Relaxed structures from a DFT study of acetic acid adsorbed on fluorinated rutile TiO2(110), with 5.2 terminal F and 5.2 bridging F per nm²

They can include metastable forms and reference structures, such as a clean host or a free molecule. Learned potentials proposed many of the starting structures, and made any amorphous part.

A slab (C2F12H16O74Ti36), relaxed in r2SCAN+rVV10 with the first 54 atoms held:
140
Lattice="10.9719 0 0 3.3121 10.4601 0 0 0 32" pbc="T T F"
H 0.694 0.504 5
H 3.074 2.247 5
H 5.455 3.991 5
H 7.835 5.734 5
H 10.216 7.477 5
H 12.597 9.221 5
H 6.2 1.511 5.433
O 2.484 1.582 5.391
O 4.865 3.325 5.391
H 8.581 3.255 5.433
H 10.962 4.998 5.433
O 7.245 5.068 5.391
H 2.371 6.741 5.433
O 9.626 6.812 5.391
H 4.751 8.485 5.433
O 12.007 8.555 5.391
H 7.132 10.228 5.433
O 3.415 10.299 5.391
O 6.676 0.872 6.001
O 9.057 2.615 6.001
O 11.438 4.358 6.001
O 2.846 6.102 6.001
O 5.227 7.845 6.001
O 7.608 9.588 6.001
Ti 0 0 7.27
Ti 5.486 0 7.27
O 9.032 0.152 7.27
O 4.321 1.591 7.27
Ti 2.381 1.743 7.27
Ti 7.867 1.743 7.27
O 11.413 1.895 7.27
O 6.701 3.335 7.27
Ti 4.761 3.487 7.27
Ti 10.247 3.487 7.27
O 2.821 3.639 7.27
O 9.082 5.078 7.27
Ti 1.656 5.23 7.27
Ti 7.142 5.23 7.27
O 5.202 5.382 7.27
O 11.463 6.821 7.27
Ti 4.037 6.973 7.27
Ti 9.523 6.973 7.27
O 7.583 7.125 7.27
O 2.871 8.565 7.27
Ti 6.417 8.717 7.27
Ti 11.903 8.717 7.27
O 9.963 8.869 7.27
O 5.252 10.308 7.27
O 6.676 0.872 8.538
O 9.057 2.615 8.538
O 11.438 4.358 8.538
O 2.846 6.102 8.538
O 5.227 7.845 8.538
O 7.608 9.588 8.538
O 2.402 1.737 9.276
O 4.782 3.48 9.28
O 7.167 5.214 9.283
O 9.547 6.956 9.283
O 11.93 8.701 9.283
O 3.337 10.447 9.278
O 8.62 0.717 10.508
Ti 1.185 0.852 10.542
Ti 6.696 0.86 10.502
O 4.763 0.998 10.539
O 11.002 2.471 10.549
Ti 9.064 2.603 10.475
O 7.136 2.74 10.528
O 2.415 4.206 10.522
Ti 5.973 4.356 10.544
O 4.79 5.954 10.547
O 11.906 6.23 10.545
O 7.179 7.696 10.509
Ti 5.241 7.841 10.476
Ti 10.719 7.833 10.539
O 9.555 9.437 10.519
Ti 7.621 9.569 10.502
O 5.698 9.722 10.529
Ti 3.592 2.584 10.552
Ti 11.472 4.357 10.557
O 9.528 4.485 10.577
Ti 2.85 6.072 10.559
Ti 8.351 6.085 10.6
O 3.314 7.97 10.574
Ti 13.1 9.563 10.595
O 0.012 0.009 11.8
O 2.406 1.735 11.806
O 4.779 3.469 11.818
O 7.144 5.231 11.81
O 9.545 6.971 11.82
O 11.913 8.704 11.819
O 6.709 0.839 12.516
O 9.017 2.547 12.476
O 5.316 7.862 12.48
O 7.641 9.553 12.516
O 11.532 4.374 12.568
O 2.83 6.026 12.567
Ti 10.312 3.419 13.516
Ti 4.094 6.902 13.535
O 11.414 1.899 13.721
O 9.088 5.03 13.705
O 2.931 8.568 13.69
Ti 8.888 10.349 13.671
O 9.027 0.155 13.795
O 4.36 1.547 13.762
Ti 2.446 1.636 13.82
Ti 7.948 1.646 13.759
O 6.737 3.29 13.785
Ti 4.859 3.403 13.823
O 2.817 3.662 13.775
O 5.205 5.383 13.763
O 7.593 7.134 13.807
Ti 6.494 8.621 13.76
O 9.986 8.852 13.787
O 5.296 10.267 13.783
Ti 7.183 5.179 13.901
O 11.525 6.743 13.87
Ti 9.614 6.866 13.889
Ti 11.996 8.603 13.885
Ti 3.362 10.421 13.889
Ti 1.781 5.08 14.172
F 6.68 0.845 15.022
F 9.081 2.604 14.972
F 11.178 4.288 15.013
F 2.956 6.41 15
F 5.243 7.837 14.976
F 7.645 9.585 15.022
F 2.352 1.762 15.602
F 4.796 3.445 15.641
F 11.977 8.722 15.645
F 0.013 0.021 15.651
F 7.168 5.204 15.662
F 9.521 6.905 15.653
O 2.284 4.574 16.137
H 3.899 3.458 17.166
C 2.095 3.889 17.152
H 11.343 2.729 17.268
H 11.061 4.446 17.587
O 3.121 3.365 17.764
C 11.745 3.619 17.762
H 11.852 3.401 18.822

A slab (C2F12H16O74Ti36), relaxed in r2SCAN+rVV10 with the first 54 atoms held:
140
Lattice="10.9719 0 0 3.3121 10.4601 0 0 0 32" pbc="T T F"
H 0.694 0.504 5
H 3.074 2.247 5
H 5.455 3.991 5
H 7.835 5.734 5
H 10.216 7.477 5
H 12.597 9.221 5
H 6.2 1.511 5.433
O 2.484 1.582 5.391
O 4.865 3.325 5.391
H 8.581 3.255 5.433
H 10.962 4.998 5.433
O 7.245 5.068 5.391
H 2.371 6.741 5.433
O 9.626 6.812 5.391
H 4.751 8.485 5.433
O 12.007 8.555 5.391
H 7.132 10.228 5.433
O 3.415 10.299 5.391
O 6.676 0.872 6.001
O 9.057 2.615 6.001
O 11.438 4.358 6.001
O 2.846 6.102 6.001
O 5.227 7.845 6.001
O 7.608 9.588 6.001
Ti 0 0 7.27
Ti 5.486 0 7.27
O 9.032 0.152 7.27
O 4.321 1.591 7.27
Ti 2.381 1.743 7.27
Ti 7.867 1.743 7.27
O 11.413 1.895 7.27
O 6.701 3.335 7.27
Ti 4.761 3.487 7.27
Ti 10.247 3.487 7.27
O 2.821 3.639 7.27
O 9.082 5.078 7.27
Ti 1.656 5.23 7.27
Ti 7.142 5.23 7.27
O 5.202 5.382 7.27
O 11.463 6.821 7.27
Ti 4.037 6.973 7.27
Ti 9.523 6.973 7.27
O 7.583 7.125 7.27
O 2.871 8.565 7.27
Ti 6.417 8.717 7.27
Ti 11.903 8.717 7.27
O 9.963 8.869 7.27
O 5.252 10.308 7.27
O 6.676 0.872 8.538
O 9.057 2.615 8.538
O 11.438 4.358 8.538
O 2.846 6.102 8.538
O 5.227 7.845 8.538
O 7.608 9.588 8.538
O 2.407 1.727 9.28
O 4.79 3.473 9.283
O 7.167 5.215 9.279
O 9.544 6.967 9.278
O 11.924 8.711 9.277
O 3.341 10.447 9.28
O 8.617 0.724 10.549
Ti 6.671 0.84 10.548
O 4.761 0.998 10.544
O 11.008 2.466 10.509
Ti 3.551 2.585 10.55
Ti 9.066 2.604 10.476
O 2.412 4.207 10.52
Ti 11.443 4.336 10.501
O 9.526 4.489 10.53
O 4.789 5.947 10.509
Ti 2.858 6.085 10.501
O 11.905 6.227 10.54
O 7.172 7.7 10.549
Ti 5.228 7.827 10.476
O 3.307 7.97 10.53
O 9.555 9.435 10.524
Ti 7.631 9.58 10.547
Ti 1.174 0.831 10.578
O 7.143 2.738 10.575
Ti 5.939 4.32 10.58
Ti 8.312 6.069 10.558
Ti 10.706 7.797 10.564
Ti 13.076 9.557 10.56
O 5.697 9.714 10.576
O 0.001 0.003 11.808
O 2.403 1.743 11.82
O 4.77 3.476 11.822
O 7.152 5.24 11.807
O 9.547 6.96 11.813
O 11.922 8.7 11.813
O 9.144 2.633 12.481
O 11.469 4.325 12.517
O 2.879 6.07 12.518
O 5.194 7.775 12.481
O 6.651 0.796 12.566
O 7.698 9.597 12.566
Ti 7.927 1.67 13.535
Ti 6.479 8.645 13.536
O 6.756 3.329 13.694
Ti 1.738 5.128 13.672
O 5.253 10.263 13.693
O 9.034 0.156 13.751
O 11.423 1.909 13.804
Ti 10.323 3.394 13.758
O 2.841 3.626 13.79
O 9.127 5.038 13.787
O 5.198 5.385 13.805
O 11.505 6.776 13.77
Ti 4.112 6.88 13.759
O 7.591 7.133 13.751
O 2.907 8.519 13.789
O 9.961 8.886 13.765
O 4.382 1.521 13.86
Ti 2.463 1.64 13.871
Ti 4.844 3.384 13.873
Ti 7.192 5.181 13.889
Ti 9.584 6.872 13.866
Ti 11.991 8.634 13.866
Ti 3.353 10.405 13.891
Ti 8.91 10.318 14.101
F 6.801 1.141 15.006
F 9.069 2.603 14.975
F 11.473 4.354 15.025
F 2.851 6.074 15.025
F 5.246 7.838 14.975
F 7.323 9.559 15.006
F 2.387 1.669 15.646
F 4.844 3.467 15.649
F 9.546 6.964 15.64
F 11.917 8.703 15.641
F 7.163 5.214 15.651
F 3.334 10.445 15.653
O 9.362 9.701 16.094
H 3.968 0.622 17.195
H 5.382 1.65 17.193
C 9.114 10.047 17.248
C 4.962 0.742 17.632
H 10.152 8.623 17.835
O 9.629 9.343 18.235
H 4.891 0.841 18.711

A slab (C2F12H16O74Ti36), relaxed in r2SCAN+rVV10 with the first 54 atoms held:
140
Lattice="10.9719 0 0 3.3121 10.4601 0 0 0 32" pbc="T T F"
H 0.694 0.504 5
H 3.074 2.247 5
H 5.455 3.991 5
H 7.835 5.734 5
H 10.216 7.477 5
H 12.597 9.221 5
H 6.2 1.511 5.433
O 2.484 1.582 5.391
O 4.865 3.325 5.391
H 8.581 3.255 5.433
H 10.962 4.998 5.433
O 7.245 5.068 5.391
H 2.371 6.741 5.433
O 9.626 6.812 5.391
H 4.751 8.485 5.433
O 12.007 8.555 5.391
H 7.132 10.228 5.433
O 3.415 10.299 5.391
O 6.676 0.872 6.001
O 9.057 2.615 6.001
O 11.438 4.358 6.001
O 2.846 6.102 6.001
O 5.227 7.845 6.001
O 7.608 9.588 6.001
Ti 0 0 7.27
Ti 5.486 0 7.27
O 9.032 0.152 7.27
O 4.321 1.591 7.27
Ti 2.381 1.743 7.27
Ti 7.867 1.743 7.27
O 11.413 1.895 7.27
O 6.701 3.335 7.27
Ti 4.761 3.487 7.27
Ti 10.247 3.487 7.27
O 2.821 3.639 7.27
O 9.082 5.078 7.27
Ti 1.656 5.23 7.27
Ti 7.142 5.23 7.27
O 5.202 5.382 7.27
O 11.463 6.821 7.27
Ti 4.037 6.973 7.27
Ti 9.523 6.973 7.27
O 7.583 7.125 7.27
O 2.871 8.565 7.27
Ti 6.417 8.717 7.27
Ti 11.903 8.717 7.27
O 9.963 8.869 7.27
O 5.252 10.308 7.27
O 6.676 0.872 8.538
O 9.057 2.615 8.538
O 11.438 4.358 8.538
O 2.846 6.102 8.538
O 5.227 7.845 8.538
O 7.608 9.588 8.538
O 2.408 1.727 9.283
O 4.79 3.47 9.283
O 7.168 5.219 9.282
O 9.54 6.967 9.282
O 11.926 8.716 9.281
O 3.33 10.446 9.283
O 4.761 0.999 10.539
O 11.013 2.467 10.507
Ti 3.566 2.598 10.535
Ti 9.069 2.615 10.47
O 2.413 4.207 10.521
Ti 11.45 4.335 10.504
O 9.531 4.497 10.526
O 4.787 5.944 10.508
Ti 2.857 6.095 10.504
O 11.903 6.231 10.538
Ti 5.231 7.825 10.473
O 3.3 7.97 10.528
O 9.554 9.437 10.515
Ti 13.103 9.582 10.519
O 8.621 0.729 10.564
Ti 1.202 0.849 10.615
Ti 6.671 0.837 10.561
O 7.146 2.74 10.576
Ti 5.949 4.328 10.591
Ti 8.319 6.075 10.56
O 7.167 7.697 10.558
Ti 10.704 7.799 10.567
Ti 7.634 9.588 10.559
O 5.694 9.712 10.572
O 2.407 1.739 11.823
O 4.773 3.469 11.822
O 7.157 5.226 11.807
O 9.548 6.978 11.821
O 11.906 8.706 11.826
O 3.327 10.454 11.807
O 9.168 2.663 12.467
O 11.472 4.333 12.52
O 2.872 6.072 12.519
O 5.17 7.764 12.473
O 6.64 0.794 12.557
O 7.694 9.602 12.556
Ti 7.936 1.669 13.471
Ti 6.481 8.645 13.493
O 9.059 0.166 13.705
O 6.759 3.317 13.69
Ti 1.744 5.126 13.673
O 7.581 7.109 13.721
O 5.264 10.261 13.711
O 11.433 1.91 13.807
Ti 10.327 3.4 13.773
O 2.846 3.624 13.792
O 9.137 5.05 13.813
O 5.196 5.373 13.806
O 11.493 6.795 13.785
Ti 4.12 6.872 13.771
O 2.895 8.517 13.801
Ti 11.991 8.639 13.786
O 4.389 1.507 13.891
Ti 2.46 1.639 13.9
Ti 4.854 3.383 13.88
Ti 7.206 5.177 13.894
Ti 9.567 6.897 13.896
O 9.934 8.922 13.865
Ti 3.351 10.405 13.896
Ti 8.887 10.35 14.224
F 6.921 1.113 14.988
F 9.076 2.598 14.958
F 11.482 4.358 15.03
F 2.848 6.072 15.029
F 5.241 7.828 14.966
F 7.341 9.43 14.992
F 11.889 8.781 15.625
F 2.383 1.685 15.664
F 4.862 3.452 15.654
F 7.152 5.203 15.654
F 9.502 7.01 15.659
F 3.313 10.457 15.656
O 8.994 10.177 16.287
H 11.207 9.567 16.789
C 6.335 0.085 17.283
O 10.848 10.139 17.527
H 5.756 2.024 17.772
C 5.745 1.039 18.251
H 4.701 0.785 18.424
H 6.312 1.073 19.176

A slab (C2F12H16O74Ti36), relaxed in r2SCAN+rVV10 with the first 54 atoms held:
140
Lattice="10.9719 0 0 3.3121 10.4601 0 0 0 32" pbc="T T F"
H 0.694 0.504 5
H 3.074 2.247 5
H 5.455 3.991 5
H 7.835 5.734 5
H 10.216 7.477 5
H 12.597 9.221 5
H 6.2 1.511 5.433
O 2.484 1.582 5.391
O 4.865 3.325 5.391
H 8.581 3.255 5.433
H 10.962 4.998 5.433
O 7.245 5.068 5.391
H 2.371 6.741 5.433
O 9.626 6.812 5.391
H 4.751 8.485 5.433
O 12.007 8.555 5.391
H 7.132 10.228 5.433
O 3.415 10.299 5.391
O 6.676 0.872 6.001
O 9.057 2.615 6.001
O 11.438 4.358 6.001
O 2.846 6.102 6.001
O 5.227 7.845 6.001
O 7.608 9.588 6.001
Ti 0 0 7.27
Ti 5.486 0 7.27
O 9.032 0.152 7.27
O 4.321 1.591 7.27
Ti 2.381 1.743 7.27
Ti 7.867 1.743 7.27
O 11.413 1.895 7.27
O 6.701 3.335 7.27
Ti 4.761 3.487 7.27
Ti 10.247 3.487 7.27
O 2.821 3.639 7.27
O 9.082 5.078 7.27
Ti 1.656 5.23 7.27
Ti 7.142 5.23 7.27
O 5.202 5.382 7.27
O 11.463 6.821 7.27
Ti 4.037 6.973 7.27
Ti 9.523 6.973 7.27
O 7.583 7.125 7.27
O 2.871 8.565 7.27
Ti 6.417 8.717 7.27
Ti 11.903 8.717 7.27
O 9.963 8.869 7.27
O 5.252 10.308 7.27
O 6.676 0.872 8.538
O 9.057 2.615 8.538
O 11.438 4.358 8.538
O 2.846 6.102 8.538
O 5.227 7.845 8.538
O 7.608 9.588 8.538
O 2.402 1.735 9.28
O 4.785 3.481 9.28
O 7.165 5.224 9.28
O 9.545 6.966 9.282
O 11.925 8.709 9.281
O 3.333 10.453 9.28
O 8.619 0.723 10.53
Ti 6.678 0.859 10.499
O 4.759 1 10.539
O 11 2.468 10.538
Ti 9.06 2.598 10.495
O 7.139 2.743 10.537
O 2.408 4.21 10.527
Ti 11.443 4.347 10.509
O 9.523 4.487 10.544
O 4.788 5.954 10.538
Ti 2.845 6.082 10.508
O 11.9 6.23 10.538
O 7.17 7.697 10.53
Ti 5.229 7.832 10.493
O 3.308 7.971 10.543
O 9.55 9.441 10.53
Ti 7.61 9.571 10.499
O 5.692 9.717 10.536
Ti 1.163 0.833 10.573
Ti 3.542 2.572 10.571
Ti 5.918 4.315 10.576
Ti 8.3 6.056 10.568
Ti 10.684 7.808 10.567
Ti 13.069 9.548 10.571
O 2.397 1.737 11.821
O 4.774 3.477 11.821
O 7.163 5.216 11.818
O 9.541 6.966 11.827
O 11.918 8.706 11.822
O 3.331 10.445 11.817
O 6.692 0.864 12.518
O 9.062 2.602 12.511
O 11.472 4.362 12.531
O 2.838 6.075 12.529
O 5.249 7.844 12.508
O 7.621 9.579 12.518
Ti 7.936 1.662 13.72
Ti 10.318 3.406 13.679
Ti 4.098 6.891 13.669
Ti 6.485 8.63 13.717
Ti 8.863 10.381 13.701
O 9.034 0.174 13.759
O 4.355 1.556 13.803
O 11.409 1.9 13.758
O 6.737 3.297 13.806
O 2.817 3.656 13.797
O 9.123 5.045 13.803
Ti 1.72 5.148 13.799
O 5.207 5.395 13.753
O 11.493 6.786 13.842
O 7.571 7.138 13.752
O 2.903 8.523 13.795
O 9.962 8.887 13.756
O 5.288 10.27 13.803
Ti 2.435 1.671 13.904
Ti 4.818 3.421 13.905
Ti 7.194 5.16 13.898
Ti 9.579 6.902 13.88
Ti 11.956 8.653 13.89
Ti 3.372 10.39 13.898
F 6.697 0.851 15.017
F 9.08 2.6 15.008
F 11.442 4.285 15.016
F 2.926 6.088 15.014
F 5.243 7.824 15.005
F 7.631 9.568 15.017
F 9.421 7.062 15.642
F 11.879 8.82 15.642
F 10.957 0.013 15.653
F 2.363 1.758 15.655
F 4.759 3.521 15.657
F 7.128 5.27 15.651
O 11.967 6.118 16.926
H 10.081 7.228 17.536
C 11.918 6.989 17.766
H 13.357 8.507 18
O 10.766 7.572 18.133
H 2.969 6.881 18.413
C 13.097 7.562 18.484
H 12.857 7.781 19.523

A slab (F12H12O72Ti36), relaxed in r2SCAN+rVV10 with the first 54 atoms held:
132
Lattice="10.9719 0 0 3.3121 10.4601 0 0 0 28" pbc="T T F"
H 0.694 0.504 5
H 3.074 2.247 5
H 5.455 3.991 5
H 7.835 5.734 5
H 10.216 7.477 5
H 12.597 9.221 5
H 6.2 1.511 5.433
O 2.484 1.582 5.391
O 4.865 3.325 5.391
H 8.581 3.255 5.433
H 10.962 4.998 5.433
O 7.245 5.068 5.391
H 2.371 6.741 5.433
O 9.626 6.812 5.391
H 4.751 8.485 5.433
O 12.007 8.555 5.391
H 7.132 10.228 5.433
O 3.415 10.299 5.391
O 6.676 0.872 6.001
O 9.057 2.615 6.001
O 11.438 4.358 6.001
O 2.846 6.102 6.001
O 5.227 7.845 6.001
O 7.608 9.588 6.001
Ti 0 0 7.27
Ti 5.486 0 7.27
O 9.032 0.152 7.27
O 4.321 1.591 7.27
Ti 2.381 1.743 7.27
Ti 7.867 1.743 7.27
O 11.413 1.895 7.27
O 6.701 3.335 7.27
Ti 4.761 3.487 7.27
Ti 10.247 3.487 7.27
O 2.821 3.639 7.27
O 9.082 5.078 7.27
Ti 1.656 5.23 7.27
Ti 7.142 5.23 7.27
O 5.202 5.382 7.27
O 11.463 6.821 7.27
Ti 4.037 6.973 7.27
Ti 9.523 6.973 7.27
O 7.583 7.125 7.27
O 2.871 8.565 7.27
Ti 6.417 8.717 7.27
Ti 11.903 8.717 7.27
O 9.963 8.869 7.27
O 5.252 10.308 7.27
O 6.676 0.872 8.538
O 9.057 2.615 8.538
O 11.438 4.358 8.538
O 2.846 6.102 8.538
O 5.227 7.845 8.538
O 7.608 9.588 8.538
O 2.403 1.732 9.279
O 4.786 3.478 9.279
O 7.164 5.219 9.279
O 9.548 6.964 9.278
O 11.925 8.705 9.279
O 3.337 10.451 9.279
O 8.622 0.724 10.526
Ti 6.688 0.859 10.498
O 4.763 0.999 10.542
O 11.002 2.467 10.528
Ti 9.069 2.603 10.497
O 7.143 2.742 10.543
O 2.411 4.21 10.526
Ti 11.45 4.346 10.497
O 9.524 4.486 10.541
O 4.792 5.954 10.528
Ti 2.859 6.089 10.497
O 11.905 6.229 10.544
O 7.172 7.697 10.526
Ti 5.238 7.833 10.497
O 3.314 7.973 10.541
O 9.553 9.441 10.528
Ti 7.621 9.575 10.497
O 5.695 9.716 10.543
Ti 1.197 0.852 10.557
Ti 3.578 2.595 10.582
Ti 5.959 4.339 10.558
Ti 8.338 6.082 10.583
Ti 10.72 7.825 10.557
Ti 13.1 9.57 10.583
O 2.398 1.737 11.816
O 4.778 3.479 11.815
O 7.16 5.223 11.816
O 9.539 6.965 11.815
O 11.922 8.71 11.816
O 3.329 10.451 11.815
O 6.699 0.853 12.519
O 9.08 2.596 12.519
O 11.46 4.34 12.519
O 2.869 6.083 12.519
O 5.25 7.826 12.519
O 7.631 9.569 12.519
Ti 7.939 1.657 13.71
Ti 10.318 3.402 13.711
Ti 1.727 5.145 13.71
Ti 4.107 6.888 13.711
Ti 6.489 8.631 13.71
Ti 8.868 10.376 13.711
O 9.034 0.163 13.773
O 4.362 1.549 13.793
O 11.415 1.906 13.773
O 6.742 3.292 13.794
O 2.823 3.651 13.773
O 9.123 5.035 13.794
O 5.205 5.393 13.774
O 11.504 6.779 13.794
O 7.585 7.136 13.774
O 2.913 8.522 13.793
O 9.966 8.879 13.773
O 5.293 10.266 13.794
Ti 2.442 1.671 13.896
Ti 4.825 3.415 13.895
Ti 7.205 5.157 13.898
Ti 9.585 6.902 13.895
Ti 11.965 8.644 13.896
Ti 3.376 10.386 13.896
F 6.699 0.853 15.017
F 9.08 2.596 15.017
F 11.46 4.339 15.017
F 2.87 6.083 15.017
F 5.25 7.827 15.017
F 7.631 9.57 15.017
F 10.968 0.018 15.648
F 2.377 1.763 15.647
F 4.757 3.504 15.647
F 7.14 5.248 15.649
F 9.519 6.99 15.647
F 11.902 8.736 15.648
